Relaxed structures from a DFT study of S at the Σ5 (001) twist grain boundary in fcc Cu

They can include metastable forms and reference structures, such as a clean host or a free molecule. Learned potentials proposed many of the starting structures, and made any amorphous part.

A periodic cell (Cu149S), relaxed in r2SCAN with the first 20 atoms held:
150
Lattice="5.6536 5.6536 0 -5.6536 5.6536 0 -2.8221 -0.5261 27.4167" pbc="T T T"
Cu 0.778 2.521 0.184
Cu -0.217 4.824 0.183
Cu -3.695 6.005 0.18
Cu 1.959 6.004 0.18
Cu -1.391 6.999 0.187
Cu 4.263 6.999 0.187
Cu 0.778 8.175 0.184
Cu -0.217 10.479 0.183
Cu -1.39 2.632 25.441
Cu -3.695 3.625 25.447
Cu -5.87 4.803 25.442
Cu -0.216 4.804 25.442
Cu -4.876 7.107 25.445
Cu 0.778 7.106 25.445
Cu -1.39 8.286 25.441
Cu -3.695 9.279 25.447
Cu -2.543 0.307 25.665
Cu -2.543 5.96 25.665
Cu -5.37 3.142 27.379
Cu 0.284 3.142 27.379
Cu -0.867 3.13 1.92
Cu -4.208 4.241 1.917
Cu 1.445 4.241 1.917
Cu -1.982 5.357 1.92
Cu 3.671 5.357 1.92
Cu -3.093 7.668 1.918
Cu 2.56 7.668 1.919
Cu -0.867 8.783 1.92
Cu 0.291 0.858 1.982
Cu 0.291 6.511 1.982
Cu -1.407 1.437 3.72
Cu 0.863 2.575 3.72
Cu -2.53 3.698 3.733
Cu 3.123 3.697 3.732
Cu -0.27 4.819 3.722
Cu -3.652 5.959 3.72
Cu 1.999 5.958 3.721
Cu -1.406 7.09 3.722
Cu 0.862 8.227 3.721
Cu -0.268 10.473 3.719
Cu 0.302 0.881 5.5
Cu -0.827 3.142 5.512
Cu -4.22 4.277 5.511
Cu 1.434 4.277 5.515
Cu -1.955 5.406 5.516
Cu 3.698 5.404 5.509
Cu 0.302 6.534 5.504
Cu -3.089 7.667 5.513
Cu 2.563 7.666 5.511
Cu -0.825 8.796 5.512
Cu -1.385 1.455 7.295
Cu 0.873 2.59 7.294
Cu -2.514 3.72 7.297
Cu -0.254 4.85 7.306
Cu -3.651 5.982 7.295
Cu 2.008 5.983 7.296
Cu -1.385 7.113 7.301
Cu 0.876 8.244 7.297
Cu -2.513 9.376 7.297
Cu -0.255 10.507 7.302
Cu -3.067 2.035 9.081
Cu -0.813 3.153 9.091
Cu -4.205 4.298 9.085
Cu 1.458 4.292 9.083
Cu -1.957 5.426 9.088
Cu 3.71 5.432 9.094
Cu -5.337 6.568 9.088
Cu 0.322 6.565 9.079
Cu -3.081 7.69 9.075
Cu -0.813 8.825 9.093
Cu -0.237 4.869 10.816
Cu -1.377 1.489 10.92
Cu 0.908 2.605 10.911
Cu -2.528 3.716 10.879
Cu -5.879 4.891 10.858
Cu -3.641 6.033 10.894
Cu 2.033 6.026 10.879
Cu -1.389 7.144 10.859
Cu 0.909 8.25 10.881
Cu -2.513 9.381 10.88
Cu -0.789 3.244 12.61
Cu -4.209 4.364 12.635
Cu 1.442 4.396 12.644
Cu -1.928 5.407 12.597
Cu 3.761 5.375 12.616
Cu 0.247 6.541 12.609
Cu -0.729 8.843 12.628
Cu -5.36 6.595 12.737
Cu -3.094 2.004 12.837
Cu -2.997 7.731 12.762
Cu -5.978 4.712 14.578
Cu -0.339 4.86 14.552
Cu -1.476 2.422 14.752
Cu -3.624 3.594 14.793
Cu 1.974 3.573 14.793
Cu -2.677 5.941 14.763
Cu 2.942 5.869 14.761
Cu 0.847 7.117 14.804
Cu -1.436 8.104 14.765
S -4.9 7.026 14.966
Cu 0.217 3.118 16.541
Cu -1.988 4.227 16.518
Cu 1.343 5.326 16.538
Cu -0.876 6.457 16.53
Cu 0.241 8.756 16.546
Cu -2.001 9.861 16.526
Cu -0.92 0.772 16.566
Cu -3.136 1.94 16.593
Cu -4.288 5.304 16.568
Cu -3.112 7.605 16.614
Cu -1.437 2.528 18.345
Cu -3.703 3.657 18.342
Cu 1.945 3.654 18.339
Cu -0.31 4.778 18.347
Cu -2.569 5.904 18.344
Cu 3.079 5.904 18.344
Cu 0.811 7.043 18.339
Cu -1.436 8.176 18.346
Cu -5.97 4.78 18.36
Cu -4.844 7.046 18.378
Cu -0.878 0.838 20.136
Cu -3.136 1.97 20.122
Cu -5.396 3.093 20.139
Cu 0.261 3.101 20.147
Cu -1.999 4.226 20.134
Cu -4.261 5.353 20.134
Cu 1.396 5.359 20.128
Cu -0.868 6.484 20.129
Cu -3.129 7.621 20.128
Cu -2.002 9.878 20.134
Cu -2.562 0.283 21.907
Cu -1.437 2.541 21.917
Cu -3.684 3.67 21.916
Cu -5.953 4.811 21.915
Cu -0.295 4.813 21.918
Cu -2.56 5.935 21.907
Cu -4.82 7.057 21.916
Cu 0.834 7.056 21.918
Cu -1.435 8.191 21.918
Cu -3.681 9.326 21.918
Cu -5.377 3.118 23.65
Cu -3.108 1.963 23.714
Cu 0.275 3.116 23.65
Cu -1.997 4.272 23.709
Cu -4.222 5.388 23.713
Cu 1.431 5.389 23.713
Cu -6.534 6.5 23.713
Cu -0.881 6.5 23.713
Cu -3.109 7.615 23.715
Cu -1.996 9.927 23.708

A slab (Cu150S), relaxed in r2SCAN with the first 20 atoms held:
151
Lattice="5.6536 5.6536 0 -5.6536 5.6536 0 0 0 38.16" pbc="T T F"
Cu 0.785 1.468 17.111
Cu -1.386 2.646 17.111
Cu 1.963 3.638 17.111
Cu -0.207 4.817 17.111
Cu 0.785 7.121 17.111
Cu -1.386 8.3 17.111
Cu 1.963 9.292 17.111
Cu -0.207 10.47 17.111
Cu -2.538 5.969 17.332
Cu 3.116 5.969 17.332
Cu 0.289 3.142 19.046
Cu 0.289 8.796 19.046
Cu -3.035 4.294 19.266
Cu 2.619 4.294 19.266
Cu -0.863 5.473 19.266
Cu 4.791 5.473 19.266
Cu -4.213 6.466 19.266
Cu 1.441 6.465 19.266
Cu -2.042 7.644 19.266
Cu 3.612 7.644 19.266
S 1.418 5.406 5.083
Cu 1.984 3.653 6.401
Cu -0.334 4.84 6.402
Cu 3.171 5.97 6.402
Cu 0.854 7.158 6.402
Cu 0.823 1.416 6.504
Cu -1.408 2.578 6.513
Cu -3.638 3.74 6.505
Cu -2.569 6.001 6.505
Cu -1.408 8.231 6.511
Cu -0.247 10.463 6.505
Cu 0.291 3.154 8.219
Cu -1.948 4.293 8.209
Cu 3.67 4.275 8.219
Cu -4.235 5.404 8.246
Cu 1.419 5.404 8.245
Cu -0.831 6.534 8.219
Cu 4.787 6.516 8.209
Cu -3.124 7.691 8.208
Cu 2.547 7.655 8.22
Cu 0.308 8.772 8.209
Cu 0.843 1.446 10.012
Cu -1.407 2.579 10.01
Cu -3.66 3.709 10.012
Cu 1.983 3.706 10.013
Cu -0.278 4.839 10.013
Cu -2.539 5.98 10.009
Cu 3.117 5.969 10.012
Cu 0.853 7.103 10.013
Cu -1.407 8.232 10.011
Cu -0.275 10.482 10.012
Cu -0.844 0.881 11.793
Cu 0.288 3.143 11.808
Cu -1.97 4.276 11.793
Cu 3.682 4.273 11.798
Cu -4.234 5.403 11.799
Cu 1.42 5.402 11.798
Cu -0.842 6.537 11.798
Cu -3.107 7.667 11.793
Cu 2.549 7.665 11.798
Cu 0.29 8.794 11.803
Cu 0.854 1.439 13.581
Cu -1.416 2.577 13.582
Cu -3.66 3.708 13.58
Cu 1.992 3.708 13.585
Cu -0.277 4.848 13.585
Cu -2.538 5.971 13.571
Cu 3.116 5.968 13.574
Cu 0.855 7.092 13.585
Cu -1.415 8.23 13.583
Cu -0.277 10.499 13.581
Cu 0.289 3.142 15.318
Cu 0.289 8.797 15.316
Cu -0.865 0.871 15.378
Cu -1.984 4.298 15.379
Cu 3.671 4.299 15.382
Cu -4.209 5.414 15.38
Cu 1.444 5.413 15.38
Cu -0.867 6.524 15.382
Cu -3.094 7.639 15.378
Cu 2.56 7.639 15.381
Cu -0.267 1.471 21.001
Cu 1.96 2.586 21.003
Cu -1.383 3.699 21.003
Cu -4.809 4.813 21
Cu 0.845 4.813 21.002
Cu -0.267 7.124 21.002
Cu 1.96 8.24 21.002
Cu -1.383 9.352 21.002
Cu -2.538 5.969 21.064
Cu 3.116 5.969 21.065
Cu -1.972 2.019 22.803
Cu 0.289 3.142 22.813
Cu -3.105 4.266 22.804
Cu 2.55 4.265 22.804
Cu -0.834 5.403 22.804
Cu 4.82 5.403 22.804
Cu -4.243 6.535 22.804
Cu 1.412 6.535 22.804
Cu -1.971 7.673 22.803
Cu 0.289 8.796 22.814
Cu -0.278 1.446 24.595
Cu 1.985 2.575 24.594
Cu -1.407 3.709 24.595
Cu -4.798 4.838 24.596
Cu 0.856 4.838 24.595
Cu -2.538 5.969 24.585
Cu 3.116 5.969 24.585
Cu -0.278 7.1 24.596
Cu 1.985 8.229 24.595
Cu -1.407 9.362 24.596
Cu -1.974 2.011 26.382
Cu 0.289 3.143 26.383
Cu -3.102 4.274 26.382
Cu 2.552 4.274 26.381
Cu -0.843 5.405 26.381
Cu 4.81 5.405 26.382
Cu -4.233 6.534 26.381
Cu 1.421 6.533 26.381
Cu -1.974 7.664 26.382
Cu 0.289 8.796 26.384
Cu -0.277 1.446 28.174
Cu 1.985 2.577 28.174
Cu -1.407 3.708 28.174
Cu -4.799 4.839 28.174
Cu 0.855 4.839 28.174
Cu -2.538 5.969 28.175
Cu 3.115 5.969 28.175
Cu -0.277 7.099 28.174
Cu 1.985 8.23 28.174
Cu -1.408 9.361 28.174
Cu -1.972 2.012 29.973
Cu 0.289 3.143 29.973
Cu -3.104 4.273 29.973
Cu 2.55 4.273 29.973
Cu -0.842 5.403 29.973
Cu 4.812 5.404 29.973
Cu -4.234 6.535 29.973
Cu 1.419 6.535 29.973
Cu -1.972 7.665 29.973
Cu 0.289 8.796 29.972
Cu -0.276 1.446 31.708
Cu 1.985 2.577 31.708
Cu -1.407 3.707 31.708
Cu -4.8 4.838 31.707
Cu 0.854 4.838 31.708
Cu -2.538 5.969 31.707
Cu 3.116 5.969 31.707
Cu -0.276 7.1 31.707
Cu 1.985 8.231 31.708
Cu -1.407 9.361 31.707

A slab (Cu149S), relaxed in r2SCAN with the first 20 atoms held:
150
Lattice="5.6536 5.6536 0 -5.6536 5.6536 0 0 0 38.16" pbc="T T F"
Cu 0.785 1.468 17.111
Cu -1.386 2.646 17.111
Cu 1.963 3.638 17.111
Cu -0.207 4.817 17.111
Cu 0.785 7.121 17.111
Cu -1.386 8.3 17.111
Cu 1.963 9.292 17.111
Cu -0.207 10.47 17.111
Cu -2.538 5.969 17.332
Cu 3.116 5.969 17.332
Cu 0.289 3.142 19.046
Cu 0.289 8.796 19.046
Cu -3.035 4.294 19.266
Cu 2.619 4.294 19.266
Cu -0.863 5.473 19.266
Cu 4.791 5.473 19.266
Cu -4.213 6.466 19.266
Cu 1.441 6.465 19.266
Cu -2.042 7.644 19.266
Cu 3.612 7.644 19.266
S 1.419 5.404 5.085
Cu 1.986 3.652 6.403
Cu -0.333 4.839 6.403
Cu 3.171 5.969 6.404
Cu 0.854 7.156 6.404
Cu 0.824 1.415 6.507
Cu -1.407 2.576 6.516
Cu -3.638 3.738 6.507
Cu -2.568 5.999 6.508
Cu -1.407 8.23 6.514
Cu -0.247 10.462 6.507
Cu 0.292 3.153 8.221
Cu -1.947 4.292 8.211
Cu 3.67 4.274 8.221
Cu -4.234 5.403 8.248
Cu 1.419 5.403 8.247
Cu -0.831 6.532 8.221
Cu 4.788 6.515 8.211
Cu -3.123 7.69 8.21
Cu 2.547 7.654 8.222
Cu 0.309 8.771 8.21
Cu 0.844 1.445 10.013
Cu -1.406 2.578 10.012
Cu -3.659 3.708 10.013
Cu 1.984 3.705 10.014
Cu -0.277 4.838 10.015
Cu -2.539 5.979 10.011
Cu 3.118 5.968 10.013
Cu 0.854 7.101 10.014
Cu -1.407 8.231 10.012
Cu -0.274 10.481 10.012
Cu -0.843 0.88 11.794
Cu 0.289 3.142 11.809
Cu -1.969 4.275 11.794
Cu 3.682 4.272 11.799
Cu -4.234 5.402 11.801
Cu 1.42 5.402 11.799
Cu -0.841 6.537 11.799
Cu -3.106 7.666 11.794
Cu 2.55 7.664 11.799
Cu 0.291 8.794 11.804
Cu 0.854 1.438 13.581
Cu -1.415 2.577 13.582
Cu -3.66 3.707 13.581
Cu 1.993 3.708 13.585
Cu -0.277 4.847 13.585
Cu -2.538 5.97 13.572
Cu 3.116 5.968 13.575
Cu 0.855 7.092 13.586
Cu -1.415 8.23 13.584
Cu -0.277 10.498 13.582
Cu 0.289 3.142 15.318
Cu 0.289 8.796 15.316
Cu -0.865 0.871 15.378
Cu -1.983 4.298 15.379
Cu 3.671 4.299 15.383
Cu -4.209 5.413 15.38
Cu 1.444 5.413 15.38
Cu -0.866 6.524 15.382
Cu -3.094 7.639 15.379
Cu 2.56 7.639 15.381
Cu -0.267 1.471 21.001
Cu 1.96 2.587 21.003
Cu -1.383 3.699 21.003
Cu -4.809 4.813 21.001
Cu 0.845 4.813 21.002
Cu -0.267 7.125 21.002
Cu 1.96 8.24 21.001
Cu -1.383 9.352 21.003
Cu -2.538 5.969 21.064
Cu 3.116 5.969 21.065
Cu -1.972 2.02 22.802
Cu 0.288 3.142 22.813
Cu -3.104 4.266 22.803
Cu 2.55 4.266 22.804
Cu -0.833 5.403 22.803
Cu 4.821 5.403 22.805
Cu -4.243 6.535 22.803
Cu 1.411 6.535 22.803
Cu -1.972 7.672 22.804
Cu 0.289 8.796 22.814
Cu -0.279 1.447 24.595
Cu 1.985 2.576 24.594
Cu -1.407 3.709 24.595
Cu -4.798 4.838 24.596
Cu 0.855 4.838 24.595
Cu -2.537 5.969 24.584
Cu 3.116 5.97 24.584
Cu -0.278 7.1 24.595
Cu 1.985 8.23 24.595
Cu -1.407 9.362 24.595
Cu -1.974 2.013 26.384
Cu 0.287 3.143 26.384
Cu -3.1 4.274 26.384
Cu 2.55 4.272 26.382
Cu -0.843 5.403 26.383
Cu 4.808 5.407 26.383
Cu -4.233 6.534 26.378
Cu 1.421 6.533 26.379
Cu -1.972 7.662 26.383
Cu 0.291 8.798 26.384
Cu -0.28 1.452 28.175
Cu 1.983 2.571 28.169
Cu -1.407 3.708 28.187
Cu -4.798 4.845 28.169
Cu 0.848 4.836 28.175
Cu -2.535 5.964 28.177
Cu 3.109 5.971 28.171
Cu -0.27 7.098 28.17
Cu 1.991 8.234 28.176
Cu -1.408 9.361 28.174
Cu -1.966 2.038 29.991
Cu 0.262 3.149 29.99
Cu -3.077 4.267 29.99
Cu 2.542 4.26 29.959
Cu -0.848 5.377 29.99
Cu 4.799 5.411 29.958
Cu -4.235 6.535 29.964
Cu 1.419 6.535 29.964
Cu -1.959 7.659 29.958
Cu 0.296 8.809 29.958
Cu -0.269 1.425 31.681
Cu 1.983 2.58 31.685
Cu -4.799 4.836 31.684
Cu 0.875 4.846 31.681
Cu -2.546 5.992 31.68
Cu 3.117 5.97 31.684
Cu -0.279 7.099 31.684
Cu 1.962 8.223 31.68
Cu -1.408 9.361 31.692
